Relaxed point defects in In2Si4O9 (P63/m)

Each is one defect in a periodic cell, named by the atoms that it adds and removes. Nearby atoms may have rearranged, and its site needn't be the most stable one. Unless it was free, the lattice is the bulk crystal's, which may come from another functional.

One O vacancy (In12O53Si24, charge +2), loosely relaxed in r2SCAN:
89
Lattice="0 0 9.5036 10.0834 5.8216 0 0 11.6433 0" pbc="T T T"
In 3.201 9.805 0.637
In 6.696 15.179 0.597
In 9.806 9.79 0.663
O 4.287 7.045 0.899
O 5.168 11.788 0.887
O 1.886 6.115 0.957
O 0.621 10.317 1.029
O 7.26 10.308 1.042
O 3.885 4.564 1.052
O 8.929 6.1 1.093
O 7.478 12.82 1.119
O 6.517 6.298 2.205
Si 8.13 6.664 2.343
Si 5.104 7.147 2.286
Si 4.738 12.428 2.286
O 4.811 14.084 2.253
Si 3.709 3.691 2.352
Si 1.351 6.627 2.382
O 8.183 8.303 2.388
O 5.583 8.739 2.422
Si 0.318 9.515 2.407
Si 7.035 9.499 2.407
O 9.798 12.085 2.351
Si 8.413 12.988 2.425
O 8.927 14.576 2.369
O 2.242 2.937 2.473
O 1.406 8.268 2.454
O 3.099 12.123 2.508
Si 2.213 1.554 3.38
O 4.261 6.881 3.611
O 5.397 11.78 3.576
O 1.957 5.893 3.674
O 0.737 1.193 3.782
O 4.019 4.355 3.802
O 8.536 6.017 3.774
O 0.501 10.329 3.761
O 7.381 10.286 3.767
O 7.684 12.809 3.842
In 7.024 4.069 4.026
In 3.654 9.676 4.092
In 9.921 9.83 4.146
Si 3.396 5.838 4.705
Si 6.703 11.622 4.736
Si 10.027 5.813 4.806
In 3.778 2.548 5.25
In 6.915 7.696 5.418
In 0.052 7.886 5.385
O 5.709 10.458 5.648
O 4.829 5.673 5.717
O 2.808 7.162 5.689
O 5.917 12.978 5.693
O 9.139 16.237 5.744
O 2.583 4.575 5.792
O 1.361 11.51 5.832
O 9.378 7.111 5.871
O 7.995 11.47 5.934
O 5.135 3.328 6.959
O 1.939 9.199 7.035
O 7.771 14.479 6.99
O 1.184 2.851 7.08
Si 1.651 4.442 7.117
Si 5.321 5.013 7.078
O 0.276 5.347 7.077
O 6.939 5.292 7.109
Si 3.048 7.969 7.053
Si 5.008 10.314 7.087
Si 2.028 10.844 7.109
Si 6.329 13.735 7.055
Si 8.292 16.03 7.082
Si 9.795 7.932 7.19
O 4.507 8.722 7.152
Si 8.722 10.827 7.199
O 3.633 11.219 7.157
O 8.699 9.179 7.253
O 4.754 5.607 8.436
O 2.736 7.136 8.391
O 5.952 10.486 8.37
O 2.44 4.62 8.503
O 6.176 13.004 8.461
O 9.101 16.188 8.455
O 9.718 7.106 8.569
O 1.456 11.336 8.552
O 8.27 11.461 8.618
In 6.398 7.753 8.838
In 0.25 7.543 8.871
In 3.087 2.034 8.982
Si 9.994 17.238 9.37
Si 3.331 5.844 9.465
Si 6.702 11.63 9.493

One O vacancy (In12O53Si24, charge +1, atomic moments summing to 0.6 μB), loosely relaxed in r2SCAN:
89
Lattice="0 0 9.5036 10.0834 5.8216 0 0 11.6433 0" pbc="T T T"
Si 6.733 11.621 0.005
In 3.181 9.921 0.625
In 6.751 15.168 0.629
In 9.834 9.693 0.68
O 3.865 4.49 0.918
O 1.879 6.073 0.939
O 4.277 6.994 0.94
O 5.221 11.738 0.937
O 7.311 10.269 1.014
O 8.903 6.115 1.127
O 0.64 10.393 1.068
O 7.5 12.8 1.14
O 4.79 14.09 2.202
Si 3.675 3.69 2.283
O 6.5 6.288 2.282
Si 1.354 6.646 2.346
Si 5.095 7.153 2.314
Si 4.724 12.44 2.288
O 8.941 14.58 2.323
O 2.209 2.945 2.431
Si 8.121 6.645 2.405
O 1.416 8.287 2.387
O 8.168 8.288 2.428
O 5.58 8.746 2.387
Si 0.314 9.524 2.401
Si 7.039 9.498 2.397
O 3.081 12.121 2.403
O 9.805 12.097 2.357
Si 8.422 13.005 2.443
Si 2.18 1.539 3.3
O 4.024 4.459 3.646
O 5.34 11.872 3.642
O 0.693 1.148 3.685
O 1.952 5.945 3.652
O 4.264 6.957 3.664
O 7.324 10.335 3.728
O 8.52 6.011 3.843
O 0.49 10.29 3.786
O 7.686 12.829 3.854
In 6.502 4.046 4.064
In 3.699 9.603 4.091
In 10.005 9.981 4.142
Si 3.396 5.787 4.677
Si 10.037 5.816 4.794
Si 6.694 11.651 4.752
In 7.01 7.658 5.405
In 10.062 13.836 5.359
O 5.699 10.457 5.647
In 3.388 13.553 5.634
O 2.499 4.585 5.677
O 4.859 5.539 5.662
O 2.869 7.091 5.73
O 1.453 11.571 5.785
O 6.001 12.961 5.785
O 9.413 7.122 5.885
O 8.026 11.405 5.894
O 9.284 16.257 5.852
O 1.943 9.178 6.943
Si 1.655 4.477 7.042
O 6.995 5.364 7.049
O 7.843 14.491 7.013
O 1.15 2.894 7.067
Si 5.373 5.023 7.084
O 0.27 5.365 7.081
Si 3.059 7.952 7.053
Si 5.026 10.287 7.094
Si 2.015 10.814 7.084
Si 6.38 13.764 7.121
Si 8.32 16.056 7.103
O 5.304 3.387 7.216
Si 9.793 7.946 7.213
O 4.521 8.701 7.164
Si 8.725 10.825 7.198
O 3.628 11.159 7.17
O 8.689 9.177 7.296
O 2.491 4.669 8.396
O 4.774 5.746 8.376
O 2.716 7.194 8.431
O 5.966 10.49 8.37
O 1.386 11.269 8.498
O 6.222 13.01 8.523
O 9.021 16.216 8.54
O 9.731 7.124 8.6
O 8.283 11.484 8.604
In 3.279 2.187 8.775
In 0.238 7.513 8.853
In 6.38 7.728 8.865
Si 3.337 5.857 9.435
Si 9.972 17.253 9.394

One Si vacancy (In12O54Si23, charge -4), loosely relaxed in r2SCAN:
89
Lattice="0 0 9.5036 10.0834 5.8216 0 0 11.6433 0" pbc="T T T"
Si 10.027 5.856 0.004
In 6.379 3.745 0.599
In 3.278 10.063 0.689
O 0.781 1.248 0.818
In 0.264 3.402 0.835
O 4.022 4.532 1.034
O 8.569 5.96 1.009
O 1.968 6.056 1.013
O 4.265 7.036 1.001
O 0.593 10.34 1.014
O 7.334 10.297 1.005
O 5.401 11.858 1.021
O 7.688 12.835 1.011
O 2.105 3.2 2.382
Si 3.598 3.724 2.378
O 6.402 6.285 2.371
Si 8.027 6.577 2.373
Si 1.4 6.66 2.375
Si 5.052 7.226 2.373
O 8.131 8.225 2.376
O 1.466 8.318 2.378
O 5.6 8.793 2.377
Si 0.34 9.548 2.378
Si 7.082 9.522 2.376
O 3.242 11.756 2.374
O 9.872 12.17 2.377
Si 4.729 12.394 2.373
Si 8.491 13.033 2.376
O 4.69 14.068 2.374
O 8.969 14.614 2.377
O 4.03 4.53 3.72
O 1.976 6.05 3.731
O 8.561 5.957 3.74
O 0.591 10.344 3.738
O 7.339 10.299 3.745
O 5.405 11.855 3.721
O 7.694 12.835 3.746
O 4.272 7.035 3.75
O 0.771 1.25 3.929
In 0.257 3.409 3.93
In 6.393 3.773 4.148
In 3.294 10.063 4.062
Si 10.021 5.857 4.746
In 2.768 1.626 4.792
Si 3.394 5.845 4.754
Si 6.789 11.666 4.753
In 6.77 7.811 5.344
In 10.08 13.44 5.344
O 2.519 4.657 5.769
O 4.857 5.666 5.769
O 9.33 7.141 5.83
O 2.822 7.159 5.785
O 5.906 10.498 5.782
O 1.427 11.47 5.807
O 8.229 11.519 5.78
O 6.213 13.008 5.758
O 9.219 16.282 5.766
O 1.095 2.873 7.126
O 5.326 3.401 7.126
Si 1.703 4.434 7.127
Si 5.41 5.03 7.129
O 0.324 5.359 7.127
O 7.03 5.381 7.131
Si 3.088 7.979 7.124
Si 9.686 7.993 7.126
O 4.555 8.727 7.125
O 1.962 9.193 7.124
O 8.604 9.243 7.132
Si 5.058 10.312 7.125
Si 2.053 10.83 7.125
Si 8.784 10.87 7.13
O 3.664 11.173 7.124
Si 6.404 13.798 7.125
O 7.884 14.543 7.124
Si 8.405 16.113 7.128
O 9.339 7.137 8.422
O 2.515 4.656 8.486
O 4.851 5.663 8.487
O 2.818 7.159 8.463
O 5.908 10.5 8.466
O 1.437 11.464 8.453
O 8.23 11.52 8.479
O 6.215 13.012 8.495
O 9.227 16.278 8.486
In 0.033 7.641 8.906
In 6.792 7.832 8.91
In 2.775 1.633 9.445
Si 3.391 5.845 9.5
Si 6.789 11.667 9.5

One Si vacancy (In12O54Si23, charge -3, atomic moments summing to 0.7 μB), loosely relaxed in r2SCAN:
89
Lattice="0 0 9.5036 10.0834 5.8216 0 0 11.6433 0" pbc="T T T"
Si 3.379 5.841 -0.001
Si 6.79 11.667 0
In 6.416 3.722 0.607
In 3.275 10.027 0.69
O 0.827 1.29 0.79
In 0.347 3.352 0.901
O 4.009 4.519 1.027
O 1.954 6.046 1.017
O 8.601 5.985 1.015
O 4.265 7.029 1.003
O 7.357 10.303 1.005
O 0.609 10.379 1.021
O 5.393 11.847 1.018
O 7.675 12.852 1.016
O 2.075 3.259 2.378
Si 3.602 3.725 2.376
O 6.417 6.291 2.369
Si 8.039 6.589 2.374
Si 1.391 6.671 2.377
Si 5.06 7.223 2.372
O 8.16 8.238 2.378
O 1.466 8.331 2.379
O 5.616 8.79 2.38
Si 7.099 9.527 2.377
Si 0.346 9.573 2.378
O 3.236 11.704 2.379
O 9.863 12.177 2.377
Si 4.71 12.366 2.373
Si 8.487 13.05 2.378
O 4.635 14.038 2.371
O 8.975 14.632 2.375
O 4.015 4.513 3.727
O 1.961 6.037 3.728
O 8.588 5.981 3.738
O 4.272 7.023 3.745
O 7.367 10.31 3.743
O 0.6 10.377 3.736
O 5.404 11.85 3.723
In 0.342 3.346 3.845
O 7.689 12.857 3.751
O 0.815 1.284 3.946
In 6.419 3.763 4.141
In 3.299 10.014 4.059
Si 3.382 5.839 4.752
Si 10.023 5.869 4.756
Si 6.791 11.667 4.752
In 2.863 13.236 4.929
In 6.677 7.794 5.343
In 10.017 13.491 5.351
O 2.486 4.635 5.755
O 4.839 5.649 5.769
O 2.817 7.146 5.785
O 9.34 7.163 5.813
O 5.908 10.491 5.779
O 1.43 11.485 5.81
O 8.235 11.525 5.776
O 6.211 13.004 5.761
O 9.217 16.297 5.771
O 1.079 2.876 7.126
O 5.319 3.392 7.127
Si 1.685 4.437 7.128
Si 5.398 5.02 7.13
O 0.315 5.362 7.13
O 7.016 5.382 7.134
Si 3.076 7.968 7.123
Si 9.667 7.998 7.125
O 4.546 8.721 7.126
O 1.952 9.187 7.122
O 8.597 9.252 7.134
Si 5.059 10.307 7.123
Si 2.047 10.818 7.124
Si 8.775 10.877 7.133
O 3.66 11.169 7.121
Si 6.404 13.797 7.126
O 7.883 14.55 7.124
Si 8.397 16.125 7.131
O 9.346 7.152 8.431
O 1.441 11.476 8.448
O 2.48 4.632 8.505
O 4.828 5.652 8.483
O 2.807 7.147 8.463
O 5.911 10.497 8.464
O 8.237 11.528 8.489
O 6.215 13.013 8.499
O 9.225 16.291 8.488
In 0.002 7.674 8.904
In 6.693 7.823 8.908
In 2.871 13.251 9.304
Si 10.032 5.87 9.498

One In vacancy (In11O54Si24, charge -1), loosely relaxed in r2SCAN:
89
Lattice="0 0 9.5036 10.0834 5.8216 0 0 11.6433 0" pbc="T T T"
Si 3.351 5.844 0.004
Si 6.709 11.627 0
In 3.287 9.659 0.574
In 6.634 15.452 0.643
O 1.023 1.169 0.906
O 1.835 6.116 0.908
O 7.223 10.174 0.9
O 4.184 7.076 1.015
O 0.678 10.294 1.012
O 5.223 11.741 0.995
O 3.866 4.591 1.135
O 8.778 6.003 1.118
O 7.538 12.693 1.139
O 6.464 6.287 2.264
Si 5.077 7.172 2.342
Si 0.312 9.482 2.347
Si 7.06 9.504 2.348
Si 4.698 12.453 2.329
O 4.77 14.098 2.27
O 8.933 14.548 2.293
Si 1.686 1.362 2.356
O 2.192 2.934 2.434
Si 3.652 3.682 2.42
Si 1.342 6.597 2.358
Si 8.084 6.638 2.396
O 1.421 8.248 2.437
O 8.171 8.278 2.417
O 5.592 8.75 2.444
O 3.074 12.107 2.437
O 9.809 12.072 2.439
Si 8.432 12.965 2.425
O 0.737 1.139 3.618
O 2.017 5.892 3.618
O 7.349 10.434 3.611
O 4.333 6.902 3.735
O 0.467 10.276 3.727
O 5.305 11.917 3.712
O 4.002 4.375 3.835
O 8.516 5.988 3.812
O 7.652 12.915 3.837
In 3.421 9.783 4.047
In 10.056 9.672 4.075
In 6.811 15.574 4.118
Si 3.375 5.788 4.748
Si 10.048 5.83 4.744
Si 6.745 11.664 4.741
In 6.576 7.599 5.392
In 3.568 13.643 5.4
In 10.025 13.75 5.399
O 5.818 10.438 5.639
O 2.774 7.183 5.666
O 1.467 11.467 5.667
O 2.466 4.672 5.791
O 9.54 7.183 5.776
O 8.151 11.419 5.793
O 9.229 16.297 5.831
O 4.796 5.686 5.853
O 6.117 12.932 5.852
Si 3.053 7.966 7.033
O 4.514 8.721 7.038
O 1.941 9.198 7.035
Si 5.022 10.302 7.026
Si 2.019 10.841 7.03
O 3.64 11.189 7.028
O 5.301 3.377 7.119
O 7.004 5.36 7.141
O 7.872 14.535 7.114
O 1.153 2.895 7.183
Si 1.66 4.478 7.159
Si 5.382 5.02 7.193
O 0.277 5.374 7.175
Si 9.77 7.964 7.153
O 8.655 9.195 7.196
Si 8.737 10.839 7.162
Si 6.41 13.784 7.18
Si 8.387 16.112 7.189
O 2.816 7.149 8.388
O 5.873 10.519 8.359
O 1.442 11.455 8.391
O 2.505 4.645 8.503
O 9.496 7.139 8.492
O 8.184 11.504 8.508
O 4.835 5.593 8.576
O 6.189 13.045 8.576
O 9.183 16.284 8.557
In 2.966 1.944 8.902
In 0.143 7.412 8.912
In 6.927 8.072 8.895
Si 0.027 11.631 9.498

One interstitial O atom (In12O55Si24, charge -2), loosely relaxed in r2SCAN:
91
Lattice="0 0 9.5036 10.0834 5.8216 0 0 11.6433 0" pbc="T T T"
Si 6.751 11.62 0.029
In 0.019 3.645 0.621
In 3.376 10.136 0.61
In 6.834 15.582 0.649
O 3.895 4.325 0.895
O 7.443 10.236 0.94
O 7.709 12.799 0.939
O 0.755 1.227 1.001
O 8.548 5.986 0.986
O 4.27 6.854 1.035
O 1.941 5.918 1.06
O 0.583 10.387 1.05
O 3.249 12.697 1.092
O 5.475 11.691 1.24
Si 1.871 1.238 2.239
O 5.598 8.724 2.246
Si 3.659 3.658 2.343
O 1.423 8.268 2.273
Si 7.053 9.491 2.312
Si 8.449 12.994 2.345
O 8.94 14.585 2.315
O 6.429 6.257 2.421
Si 1.353 6.626 2.36
Si 8.049 6.584 2.395
Si 5.052 7.163 2.385
O 8.151 8.23 2.404
Si 0.33 9.5 2.353
O 9.822 12.111 2.389
Si 4.549 12.423 2.373
O 2.197 2.905 2.464
O 4.792 14.094 2.525
O 3.026 11.946 3.13
O 0.793 1.163 3.581
O 3.916 4.608 3.603
O 8.629 5.905 3.712
O 0.611 10.252 3.742
O 7.212 10.293 3.678
O 7.577 12.842 3.672
O 1.904 6.132 3.779
O 4.26 7.07 3.773
O 5.261 11.889 3.807
In 0.206 3.404 4.034
In 3.241 9.866 4.144
In 6.52 15.26 4.124
Si 3.373 5.851 4.736
Si 0.006 11.637 4.688
Si 6.712 11.651 4.701
In 0.168 7.491 5.311
In 6.604 7.945 5.307
In 3.431 13.415 5.36
O 2.478 4.649 5.704
O 4.833 5.612 5.721
O 9.534 7.209 5.678
O 1.494 11.498 5.721
O 8.197 11.462 5.65
O 5.901 10.455 5.828
O 6.212 12.978 5.818
O 9.276 16.337 5.813
O 2.798 7.122 5.854
O 0.247 5.389 7.046
Si 8.703 10.84 7.031
O 1.058 2.943 7.084
O 5.384 3.399 7.119
Si 1.638 4.488 7.053
Si 5.412 5.027 7.088
O 7.032 5.382 7.129
Si 9.707 7.98 7.072
O 1.927 9.2 7.13
O 8.586 9.2 7.07
Si 1.994 10.842 7.102
O 3.632 11.15 7.104
Si 8.411 16.114 7.125
Si 3.04 7.969 7.184
O 4.523 8.699 7.169
Si 5.025 10.285 7.154
Si 6.441 13.777 7.185
O 7.911 14.525 7.183
O 2.433 4.718 8.418
O 4.804 5.663 8.431
O 9.456 7.148 8.415
O 8.105 11.495 8.361
O 1.415 11.465 8.455
O 9.183 16.27 8.529
In 3.368 2.046 8.637
O 2.784 7.195 8.556
O 5.771 10.489 8.556
O 6.105 12.999 8.555
In 10.026 13.486 8.848
In 6.521 7.649 8.898
Si 3.343 5.783 9.49
Si 10.045 5.849 9.493

One interstitial O atom (In12O55Si24, charge -1, atomic moments summing to 0.8 μB), loosely relaxed in r2SCAN:
91
Lattice="0 0 9.5036 10.0834 5.8216 0 0 11.6433 0" pbc="T T T"
Si 6.733 11.601 0.034
In 10.08 9.549 0.637
In 3.477 10.101 0.604
In 7.048 15.703 0.65
O 3.848 4.205 0.848
O 7.434 10.2 0.917
O 7.713 12.758 0.921
O 0.769 1.266 0.963
O 1.886 5.841 1.01
O 8.544 6.038 0.999
O 0.561 10.421 1.037
O 3.302 12.857 1.019
O 4.181 6.758 1.136
O 5.483 11.655 1.291
Si 1.857 1.271 2.204
O 1.413 8.254 2.168
O 5.572 8.704 2.198
Si 1.347 6.615 2.312
Si 0.327 9.488 2.307
Si 7.015 9.49 2.311
Si 8.435 12.98 2.334
O 8.929 14.576 2.273
Si 3.663 3.647 2.375
O 6.432 6.253 2.443
Si 8.047 6.605 2.431
Si 5.046 7.143 2.404
O 9.814 12.103 2.394
Si 4.569 12.452 2.378
O 2.199 2.912 2.534
O 8.133 8.247 2.451
O 4.808 14.109 2.588
O 3.026 11.908 2.966
O 0.8 1.121 3.546
O 3.938 4.677 3.557
O 8.636 5.883 3.721
O 1.938 6.192 3.735
O 0.605 10.193 3.725
O 7.138 10.327 3.653
O 7.545 12.854 3.658
O 4.32 7.103 3.844
O 5.202 11.941 3.87
In 0.181 3.375 4.03
In 3.144 9.83 4.122
In 6.594 15.302 4.119
Si 3.364 5.865 4.734
Si 0.029 11.609 4.672
Si 6.701 11.659 4.711
In 0.189 7.518 5.285
In 6.434 7.885 5.323
In 3.555 13.252 5.354
O 2.432 4.646 5.646
O 8.207 11.454 5.621
O 9.592 7.173 5.679
O 1.538 11.437 5.668
O 4.787 5.586 5.77
O 9.296 16.318 5.833
O 2.768 7.121 5.862
O 5.898 10.475 5.852
O 6.206 12.985 5.856
Si 1.634 4.455 7.014
Si 8.697 10.832 7.008
O 1.102 2.898 7.109
Si 5.394 5.029 7.135
O 0.25 5.363 7.083
O 7.012 5.362 7.112
Si 9.733 7.966 7.058
O 4.504 8.705 7.145
O 8.613 9.191 7.052
Si 1.988 10.846 7.104
O 3.624 11.182 7.121
Si 8.399 16.107 7.126
O 5.322 3.382 7.238
Si 3.03 7.965 7.196
O 1.926 9.202 7.172
Si 5.006 10.289 7.164
Si 6.427 13.773 7.229
O 7.886 14.523 7.225
O 8.04 11.502 8.309
O 2.512 4.619 8.363
O 9.397 7.17 8.417
O 1.351 11.513 8.397
O 4.814 5.65 8.491
O 2.782 7.155 8.552
O 5.732 10.483 8.583
O 6.012 13.002 8.594
O 9.125 16.298 8.555
In 3.56 2.397 8.829
In 10.023 13.452 8.826
In 6.825 7.733 8.863
Si 3.345 5.773 9.488
Si 10.051 5.878 9.483

One interstitial Si atom (In12O54Si25, charge +4), loosely relaxed in r2SCAN:
91
Lattice="0 0 9.5036 10.0834 5.8216 0 0 11.6433 0" pbc="T T T"
Si 3.328 5.848 0.056
In 6.361 4.729 0.534
In 3.335 9.358 0.608
In 0.177 4.095 0.712
Si 6.138 13.788 0.685
O 8.42 5.835 0.843
O 0.467 10.193 0.936
O 5.388 12.186 0.948
O 4.173 7.072 1.047
O 0.725 1.053 1.068
O 4.068 4.602 1.144
O 1.899 5.956 1.069
O 7.141 10.377 1.084
O 7.571 13.113 1.181
O 2.287 2.87 2.181
O 6.402 6.227 2.2
Si 8.066 6.624 2.238
O 8.12 8.248 2.191
O 4.894 14.057 2.227
Si 1.675 1.324 2.334
O 3.071 12.061 2.32
Si 3.695 3.673 2.397
Si 1.334 6.632 2.418
Si 5.015 7.169 2.413
O 1.446 8.28 2.379
Si 0.345 9.532 2.393
Si 7.02 9.469 2.409
O 9.777 12.162 2.353
Si 4.652 12.377 2.448
O 5.57 8.714 2.477
Si 8.464 13.1 2.57
O 8.958 14.665 2.646
O 8.709 6.026 3.559
O 0.715 10.441 3.652
O 5.32 11.709 3.691
O 0.948 1.278 3.758
O 3.862 4.329 3.831
O 1.884 5.975 3.766
O 4.264 6.855 3.77
O 7.394 10.239 3.755
O 7.586 12.788 3.844
In 9.996 9.517 4.128
In 3.115 9.795 4.157
In 7.128 15.732 4.168
Si 0.035 0.074 4.703
Si 3.325 5.765 4.796
Si 6.769 11.558 4.795
In 3.388 2.195 5.371
In 0.164 7.465 5.436
In 6.485 7.838 5.358
O 9.076 16.374 5.597
O 9.534 7.241 5.695
O 5.893 10.333 5.729
O 2.471 4.588 5.831
O 2.709 7.12 5.783
O 1.367 11.429 5.794
O 8.211 11.419 5.819
O 4.749 5.671 5.872
O 6.096 12.797 5.898
Si 4.954 10.26 7.021
O 3.61 11.173 7.036
O 7.889 14.522 6.985
Si 8.406 16.096 7.025
O 5.299 3.357 7.123
Si 5.394 5 7.146
Si 3.032 7.934 7.121
Si 9.786 7.93 7.115
O 4.495 8.676 7.078
Si 1.999 10.813 7.112
Si 6.429 13.811 7.056
Si 1.684 4.448 7.216
O 0.305 5.339 7.222
O 1.919 9.17 7.199
O 8.677 9.166 7.201
Si 8.781 10.804 7.166
O 1.177 2.85 7.265
O 7.02 5.317 7.267
O 9.329 16.193 8.331
O 9.459 7.062 8.428
O 5.731 10.503 8.418
O 2.843 7.135 8.498
O 8.145 11.398 8.533
O 1.497 11.503 8.492
O 2.547 4.628 8.563
O 4.931 5.58 8.616
O 6.312 13.117 8.595
In 7.026 7.877 8.726
In 2.955 1.77 8.804
In 0.019 8.043 8.866
Si 6.712 11.386 9.365
Si 10.066 17.377 9.428

One interstitial Si atom (In12O54Si25, charge +3, atomic moments summing to 0.7 μB), loosely relaxed in r2SCAN:
91
Lattice="0 0 9.5036 10.0834 5.8216 0 0 11.6433 0" pbc="T T T"
Si 3.342 5.83 0.063
Si 6.056 13.704 0.456
In 6.31 4.645 0.565
In 3.368 9.357 0.643
In 0.206 4.068 0.691
O 0.905 1.133 0.942
O 0.555 10.25 0.909
O 8.625 5.988 0.976
O 4.222 7.042 1.047
O 5.337 12.187 0.975
O 7.541 12.965 0.96
O 1.939 5.926 1.106
O 4.066 4.561 1.169
O 7.215 10.37 1.181
O 9.762 12.126 2.249
Si 1.697 1.334 2.323
O 2.241 2.904 2.25
O 6.432 6.259 2.314
Si 8.085 6.63 2.345
O 1.409 8.263 2.318
Si 0.31 9.51 2.314
Si 1.31 6.624 2.405
Si 5.035 7.174 2.435
O 8.156 8.259 2.35
O 3.067 12.053 2.382
Si 8.423 13.043 2.394
O 8.906 14.617 2.403
Si 3.679 3.665 2.46
O 5.577 8.728 2.474
Si 7.036 9.46 2.493
Si 4.651 12.413 2.501
O 4.788 14.055 2.543
O 0.614 10.357 3.63
O 0.852 1.212 3.671
O 8.635 5.978 3.691
O 5.308 11.616 3.688
O 7.555 12.738 3.676
O 3.806 4.42 3.85
O 1.81 6.033 3.807
O 4.206 6.917 3.762
O 7.39 10.207 3.857
In 10.035 9.453 4.132
In 3.112 9.837 4.145
In 7.1 15.67 4.142
Si 0.032 11.649 4.706
Si 3.301 5.816 4.802
Si 6.752 11.579 4.771
In 3.412 2.242 5.405
In 0.161 7.506 5.372
In 6.484 7.858 5.413
O 9.618 7.179 5.719
O 1.48 11.372 5.679
O 6.095 12.917 5.73
O 9.172 16.322 5.68
O 4.744 5.709 5.846
O 2.698 7.155 5.807
O 5.917 10.414 5.833
O 8.192 11.543 5.824
O 2.48 4.629 5.86
Si 6.43 13.819 6.979
O 7.884 14.538 7.045
O 5.301 3.366 7.085
Si 5.381 5.017 7.116
O 7.001 5.358 7.149
Si 9.793 7.951 7.097
O 4.5 8.68 7.12
O 8.682 9.181 7.06
Si 4.989 10.258 7.118
Si 2.026 10.831 7.077
Si 8.784 10.817 7.111
O 3.643 11.176 7.116
Si 8.389 16.12 7.056
Si 1.672 4.471 7.225
O 0.302 5.368 7.179
Si 3.031 7.949 7.155
O 1.928 9.193 7.227
O 1.171 2.877 7.269
O 9.425 7.131 8.435
O 1.429 11.56 8.384
O 6.279 12.986 8.433
O 9.25 16.256 8.404
O 2.829 7.141 8.526
O 5.767 10.433 8.53
O 8.202 11.304 8.539
O 2.501 4.628 8.594
O 4.866 5.553 8.572
In 2.939 1.782 8.846
In 7.089 7.721 8.817
In 0.028 8.112 8.817
Si 6.813 11.331 9.424
Si 10.074 17.443 9.447

One interstitial In atom (In13O54Si24, charge +3), loosely relaxed in r2SCAN:
91
Lattice="0 0 9.5036 10.0834 5.8216 0 0 11.6433 0" pbc="T T T"
Si 3.374 5.833 0.026
In 5.082 14.393 0.026
In 3.397 9.405 0.646
In 7.518 15.701 0.645
In 9.826 9.935 0.688
O 0.99 1.223 0.871
O 5.306 12.057 0.918
O 7.667 12.821 0.918
O 1.894 6.017 0.987
O 0.66 10.364 0.989
O 3.918 4.459 1.078
O 4.214 6.988 1.092
O 7.25 10.335 1.136
O 8.68 5.918 1.154
O 8.93 14.619 2.169
Si 1.704 1.346 2.346
O 1.443 8.27 2.33
Si 0.361 9.516 2.326
Si 8.434 12.993 2.316
O 2.18 2.925 2.421
O 6.456 6.227 2.38
Si 1.37 6.62 2.385
Si 5.076 7.13 2.442
O 8.156 8.248 2.429
O 5.586 8.712 2.449
O 3.074 12.088 2.354
O 9.824 12.121 2.355
Si 4.692 12.42 2.36
O 4.75 14.088 2.393
Si 3.621 3.687 2.465
Si 8.063 6.617 2.503
Si 7.034 9.482 2.48
O 0.751 1.112 3.583
O 1.969 5.976 3.711
O 0.506 10.254 3.726
O 5.291 11.723 3.654
O 7.599 12.805 3.656
O 3.971 4.44 3.819
O 4.301 6.946 3.826
O 7.342 10.265 3.84
O 8.564 5.963 3.871
In 6.619 3.927 4.119
In 3.397 9.796 4.106
In 10.064 9.552 4.156
Si 0.032 11.628 4.748
Si 6.735 11.656 4.73
Si 3.355 5.795 4.805
In 0.039 7.774 5.34
In 6.516 7.742 5.433
In 3.459 13.605 5.394
O 1.608 11.456 5.614
O 6.097 13.095 5.604
O 2.468 4.574 5.785
O 4.804 5.618 5.846
O 2.76 7.104 5.819
O 9.687 7.189 5.761
O 5.819 10.578 5.804
O 8.117 11.596 5.86
O 9.402 16.345 5.922
O 8.664 9.182 7.049
Si 2.041 10.834 7.027
Si 6.498 13.769 6.991
O 7.938 14.529 7.032
O 0.288 5.34 7.134
O 7.039 5.357 7.13
Si 3.066 7.979 7.114
O 4.52 8.748 7.096
O 1.943 9.206 7.116
Si 8.742 10.822 7.109
Si 8.411 16.107 7.128
O 5.366 3.357 7.226
Si 1.676 4.463 7.167
Si 5.418 5.028 7.189
Si 9.734 7.938 7.156
Si 5.026 10.34 7.164
O 3.638 11.229 7.224
O 1.161 2.848 7.369
O 1.361 11.561 8.322
O 6.267 12.899 8.328
O 2.522 4.683 8.5
O 9.391 7.111 8.499
O 2.85 7.22 8.522
O 5.867 10.424 8.537
O 4.855 5.599 8.575
O 8.246 11.304 8.565
O 9.085 16.233 8.625
In 2.546 1.753 8.841
In 0.253 7.509 8.833
In 6.689 7.909 8.909
Si 10.071 5.822 9.495
Si 6.78 11.598 9.495
